Relaxed surfaces of CaTiTeO6 (P312)

Miller indices refer to the conventional cell with roughly a = 5.1 Å, c = 5.0 Å. A slab's termination, or an adsorbate's site, needn't be the most stable one. Unless it was free, the lattice is the bulk crystal's, which may come from another functional.

A (0001) slab (6 Ca, 36 O, 6 Te and 6 Ti atoms), relaxed in r2SCAN:
54
Lattice="5.1603 0 0 0 8.938 0 0 0 30.038" pbc="T T F"
Ca 0.071 8.885 8.048
O 1.568 2.625 8.837
O 2.054 0.007 8.908
O 4.153 1.646 8.894
O 4.582 4.507 8.89
O 1.517 6.34 8.893
O 4.169 7.235 8.955
Ti 0.027 3.031 9.859
Te 2.58 1.51 10.023
Te 0.005 5.943 9.988
Ti 2.552 7.405 10.105
O 3.533 2.82 11.013
O 0.724 4.5 11.027
O 3.246 0.037 11.078
O 0.983 1.645 11.062
O 3.556 6.066 11.061
O 0.887 7.282 11.107
Ca 0.001 0.059 12.532
Ca 2.582 4.413 12.505
O 4.505 4.493 13.947
O 1.61 6.11 13.938
O 4.232 7.266 13.933
O 1.927 0.034 13.955
O 4.158 1.671 13.964
O 1.629 2.782 13.97
Te 2.572 1.491 15.042
Ti 5.152 2.981 15.043
Te 0.009 5.96 14.996
Ti 2.588 7.45 14.995
O 3.235 0.024 16.091
O 0.97 1.641 16.1
O 3.508 2.798 16.105
O 0.653 4.503 16.083
O 3.583 6.14 16.074
O 0.951 7.251 16.068
Ca 2.58 4.528 17.506
Ca 5.159 8.882 17.533
O 1.693 2.813 18.931
O 1.856 0.031 19.011
O 4.185 1.597 18.977
O 4.495 4.506 18.96
O 1.597 6.114 18.976
O 4.208 7.289 19.025
Ti 0.028 2.936 19.933
Te 0.001 5.979 20.015
Te 2.575 1.474 20.05
Ti 2.553 7.5 20.179
O 3.159 0.038 21.148
O 1.063 1.871 21.145
O 3.572 2.766 21.083
O 0.526 4.476 21.13
O 3.587 6.115 21.144
O 1.012 7.094 21.201
Ca 2.509 4.416 21.99

A (0001) slab (3 Ca, 18 O, 3 Te and 3 Ti atoms), relaxed in r2SCAN with the first 9 atoms held:
27
Lattice="5.1603 0 0 -2.5802 4.469 0 0 0 28.6021" pbc="T T F"
O 1.924 0.027 12.516
O 4.175 1.652 12.516
O 1.642 2.789 12.516
Te 2.58 1.49 13.583
Ti 0 2.979 13.583
O 3.237 0.027 14.65
O 0.985 1.652 14.65
O 3.519 2.789 14.65
Ca 0 0 16.086
O 1.921 0.041 7.53
O 4.164 1.643 7.53
O 1.655 2.785 7.53
Ti 0 2.979 8.375
Te 2.58 1.49 8.584
O 3.223 0.024 9.652
O 0.989 1.666 9.652
O 3.528 2.78 9.652
Ca 0 0 10.902
O 1.739 0 17.792
O -0.869 1.506 17.792
O 1.71 2.963 17.792
Ti 0 2.979 18.714
Te 2.58 1.49 18.772
O 1.071 1.877 19.973
O -1.49 2.603 19.973
O 0.419 4.458 19.973
Ca 0 0 20.257

A (10-11) slab (4 Ca, 24 O, 4 Te and 4 Ti atoms), relaxed in r2SCAN with the first 15 atoms held:
36
Lattice="5.1603 0 0 2.5802 6.7106 0 0 0 27.2908" pbc="T T F"
Ti 2.58 4.61 11.413
O 1.595 2.93 11.692
Ca 2.58 0.758 11.968
O 6.099 5.279 12.265
Te 5.16 3.618 12.524
O 4.504 1.848 12.904
O 3.565 4.522 13.113
O 1.642 0.711 14.178
O 5.817 3.44 14.326
Ti 5.16 1.633 14.747
O 6.755 6.664 15.026
Ca 2.58 4.493 15.302
O 3.519 2.303 15.599
Te 2.58 0.641 15.858
O 4.504 5.582 16.238
O 6.718 6.611 7.586
O 3.258 2.598 7.758
Ti 2.73 1.065 8.277
O 4.199 5.876 8.353
Ca 5.064 3.716 8.655
O 0.922 1.545 8.886
Te 2.627 6.545 9.136
O 1.936 4.777 9.613
O 3.652 0.769 9.923
O 4.219 3.645 10.869
O 3.281 6.371 10.991
O 0.997 1.517 16.504
O 6.704 4.356 17.408
O 3.234 0.456 17.699
Ti 5.118 5.416 18.12
O 4.157 3.626 18.406
Ca 5.236 1.522 18.565
Te 2.463 4.246 19.032
O 3.463 5.931 19.013
O 1.922 2.647 19.729
O 6.171 5.293 19.71

A (2-1-12) slab (6 Ca, 36 O, 6 Te and 6 Ti atoms), relaxed in r2SCAN:
54
Lattice="7.1895 0 0 0 8.938 0 0 0 26.4487" pbc="T T F"
O 6.789 0.008 7.636
O 1.667 7.21 8.321
O 1.756 1.636 8.43
Ca 3.385 0.039 8.791
Ti 0.129 1.44 8.854
O 5.242 7.247 8.931
Te 7.152 7.557 8.872
O 5.113 1.645 9.062
O 4.728 4.446 9.254
O 7.056 2.97 10.011
O 7.095 6.075 10.079
O 0.188 8.928 10.165
Te 5.149 2.964 10.398
Ti 5.104 5.9 10.368
Ca 1.559 4.478 10.63
O 3.265 2.805 10.866
O 3.228 6.17 10.85
O 3.092 8.92 11.094
O 5.466 4.433 11.632
O 5.282 1.726 11.895
O 5.237 7.257 11.887
Ti 3.375 1.517 12.308
Te 3.38 7.445 12.298
Ca 6.874 8.931 12.487
O 1.443 1.664 12.742
O 1.49 7.298 12.68
O 1.198 4.437 12.929
O 3.703 8.906 13.52
O 3.458 6.133 13.706
O 3.411 2.829 13.768
Ca 5.217 4.462 13.961
Ti 1.526 5.986 14.14
Te 1.521 2.976 14.151
O 6.853 2.788 14.561
O 6.809 6.195 14.553
O 6.625 8.902 14.817
O 1.81 4.451 15.355
O 1.673 1.702 15.598
O 1.637 7.274 15.583
Ca 3.342 0.009 15.819
Ti 6.987 1.431 16.081
Te 6.942 7.433 16.051
O 4.713 4.459 16.283
O 4.995 1.606 16.37
O 5.034 7.439 16.438
O 0.173 8.915 17.195
O 6.978 6.114 17.387
O 6.849 2.778 17.518
Te 4.938 3.088 17.577
Ti 4.772 5.909 17.594
Ca 1.516 4.508 17.658
O 3.146 6.105 18.019
O 3.234 2.741 18.128
O 5.302 4.477 18.812

A (11-22) slab (6 Ca, 36 O, 6 Te and 6 Ti atoms), relaxed in r2SCAN:
54
Lattice="7.1895 0 0 0 8.938 0 0 0 24.6204" pbc="T T F"
O 6.085 0.052 7.281
O 1.206 2.748 7.649
O 5.597 2.597 7.746
O 5.631 6.332 7.753
O 1.327 6.181 7.877
O 1.281 0.025 8.034
Te 7.155 1.461 7.969
Ti 0.113 7.341 8.029
Ca 3.663 8.928 7.991
O 3.995 4.526 9.259
Ca 1.609 4.459 9.395
O 3.755 1.629 9.529
Ti 5.169 3.015 9.514
O 3.813 7.298 9.519
Te 5.231 5.994 9.566
O 6.718 1.603 9.787
O 6.427 4.503 9.832
O 6.685 7.289 9.835
O 2.173 0.024 11.117
O 1.959 2.788 11.272
O 1.932 6.13 11.324
Te 3.385 1.489 11.428
O 4.828 6.116 11.449
O 4.786 2.792 11.471
Ti 3.386 7.445 11.465
Ca 6.972 8.928 11.521
O 4.6 0.029 11.737
O 0.301 4.498 12.884
Ca 5.119 4.459 13.1
O 0.115 7.261 13.15
O 0.074 1.647 13.171
Ti 1.515 2.976 13.155
Te 1.516 5.958 13.192
O 2.969 1.661 13.296
O 2.942 7.257 13.348
O 2.728 4.493 13.504
O 5.663 0.034 14.789
O 5.406 2.82 14.785
O 5.373 6.072 14.833
Te 6.86 1.525 15.055
O 1.088 2.829 15.101
O 1.146 6.098 15.091
Ti 6.922 7.484 15.106
Ca 3.292 8.928 15.225
O 0.906 0.057 15.362
Ti 4.788 2.872 16.591
Ca 1.238 4.459 16.629
O 3.62 4.494 16.586
O 3.574 1.712 16.743
Te 4.936 5.93 16.651
O 6.459 1.863 16.868
O 6.493 7.066 16.874
O 3.695 7.216 16.971
O 6.006 4.521 17.34
